Relaxed surfaces of As2GeSeAl4 (I-4)

Miller indices refer to the conventional cell with roughly a = 5.7 Å, c = 11.4 Å. A slab's termination, or an adsorbate's site, needn't be the most stable one. Unless it was free, the lattice is the bulk crystal's, which may come from another functional.

A (102) slab (24 Al, 12 As, 6 Ge and 6 Se atoms), relaxed in r2SCAN with the first 16 atoms held:
48
Lattice="5.7258 0 0 0 16.1358 0 0 0 24.1508" pbc="T T F"
Al 4.317 5.984 10.994
Al 4.24 2.02 11.109
As 0 3.975 11.078
As 0 8.009 11.078
Al 4.348 10.056 11.14
Ge 0 12.043 11.078
Al 4.272 13.975 11.07
Se 0 16.077 11.078
Al 1.454 12.02 13.011
Ge 2.863 1.943 13.095
Al 1.409 3.876 13.087
Se 2.863 5.977 13.095
Al 1.377 8.056 13.125
As 2.863 10.011 13.095
As 2.863 14.045 13.095
Al 1.485 16.092 13.157
Ge 0.255 16.089 6.581
As 0.17 8.042 6.839
As 0.139 12.061 6.868
Se 0.052 3.979 7.063
Al 4.687 1.768 7.509
Al 4.776 10.052 7.531
Al 4.732 14.171 7.47
Al 4.654 6.099 7.587
Al 1.376 16.063 8.788
Al 1.369 7.973 8.998
Al 1.32 12.155 9.025
As 2.83 1.929 9.068
Al 1.488 3.984 9.093
Ge 2.797 6.018 9.075
Se 2.842 10.043 9.073
As 2.854 14.092 9.05
Al 4.301 1.896 15.052
As 5.665 3.948 15.092
Ge 5.693 7.992 15.115
Se 5.722 12.049 15.103
As 5.693 16.014 15.108
Al 4.25 9.949 15.174
Al 4.317 6.009 15.275
Al 4.132 14.081 15.264
Al 1.821 4.046 16.577
Al 1.818 7.989 16.645
Al 1.84 15.842 16.64
Al 1.929 12.099 16.735
Se 2.903 1.946 17.139
As 3.01 5.946 17.349
As 3.009 10.012 17.282
Ge 3.168 14.042 17.565

A (100) slab (16 Al, 8 As, 4 Ge and 4 Se atoms), relaxed in r2SCAN:
32
Lattice="5.7258 0 0 0 11.3678 0 0 0 25.4795" pbc="T T F"
Al 2.269 7.297 7.867
Ge 5.159 3.42 8.071
Al 3.724 9.287 8.309
Se 2.795 0.101 8.441
As 3.204 5.214 8.622
As 0.194 8.368 8.563
Al 4.29 1.726 9.786
Al 1.228 4.136 9.774
Al 4.374 6.966 9.971
Al 1.424 10.033 9.982
As 5.67 0.163 11.237
Ge 2.967 8.563 11.223
As 2.736 2.895 11.336
Se 0.056 5.649 11.477
Al 4.433 9.92 12.625
Al 1.312 1.535 12.745
Al 1.551 7.219 12.735
Al 4.156 4.236 12.854
Se 2.807 11.333 14.002
As 0.127 8.579 14.143
As 2.918 5.847 14.242
Ge 5.621 2.879 14.257
Al 4.215 1.282 15.508
Al 1.439 4.349 15.498
Al 4.298 7.41 15.693
Al 1.635 9.819 15.705
As 2.669 2.684 16.916
As 5.385 10.898 16.857
Se 0.068 5.785 17.039
Al 4.865 3.603 17.17
Ge 3.429 9.104 17.408
Al 0.593 1.613 17.612

A (110) slab (12 Al, 6 As, 3 Ge and 3 Se atoms), relaxed in r2SCAN with the first 8 atoms held:
24
Lattice="6.9785 0 0 -2.2805 6.5953 0 0 0 24.1181" pbc="T T F"
Al 3.572 2.454 11.009
As 3.489 0 11.063
Ge -1.14 3.298 11.063
Al -1.083 5.715 11.117
As 0 0 13.087
Al -0.067 2.467 13.065
Se 2.349 3.298 13.087
Al 2.344 5.853 13.109
Ge 1.431 6.497 6.641
As -1.054 3.201 6.883
Al 3.814 2.179 7.505
Al -0.621 5.498 7.464
Al 2.22 5.805 8.866
Al -0.021 2.548 8.989
As 2.325 3.322 9.099
Se 4.693 6.589 9.09
Ge 3.427 0.052 15.106
Al -1.092 5.77 15.056
Al 3.498 2.461 15.196
As 5.804 3.321 15.151
Al 0.395 2.316 16.629
Al 2.54 5.531 16.652
Se -2.23 6.548 17.175
As 2.516 3.207 17.35

A (211) slab (20 Al, 10 As, 5 Ge and 5 Se atoms), relaxed in r2SCAN with the first 14 atoms held:
40
Lattice="6.9785 0 0 -0.0685 10.6894 0 0 0 26.0463" pbc="T T F"
Al 3.478 6.172 10.991
As 4.629 1.518 11.332
Al 2.276 2.214 11.592
Ge 3.421 8.389 11.956
Al 1.155 9.15 12.326
Se 2.281 4.57 12.581
Al 6.843 5.331 12.916
As 1.14 0.752 13.205
Al 5.827 1.587 13.489
As 6.91 7.622 13.83
Al 4.556 8.318 14.09
Ge 5.77 3.804 14.454
Al 3.504 4.564 14.824
Se 4.561 10.674 15.079
Ge 5.603 6.132 6.797
Se 4.794 3.701 7.549
Al 3.812 7.51 7.814
As 3.657 9.946 7.965
Al 2.597 3.864 8.418
As 2.115 6.152 8.91
Al 1.578 10.585 8.931
Al 6.688 6.703 9.019
Ge 1.104 2.216 9.369
Al 5.797 3.079 9.766
Se 6.887 9.104 10.037
Al 4.448 9.921 10.332
As 5.759 5.302 10.769
Al 2.268 0.781 15.433
As 3.41 6.862 15.661
Al 1.086 7.592 16
As 2.306 3.066 16.369
Al 6.901 3.692 16.661
Ge 0.896 9.921 16.86
Al 5.695 0.015 17.53
Se 0.105 6.022 17.585
Al 4.663 6.497 17.771
Al 4.085 3.829 17.948
Al 2.672 9.408 18.313
As 5.855 2.291 18.478
As 4.773 8.77 19.014
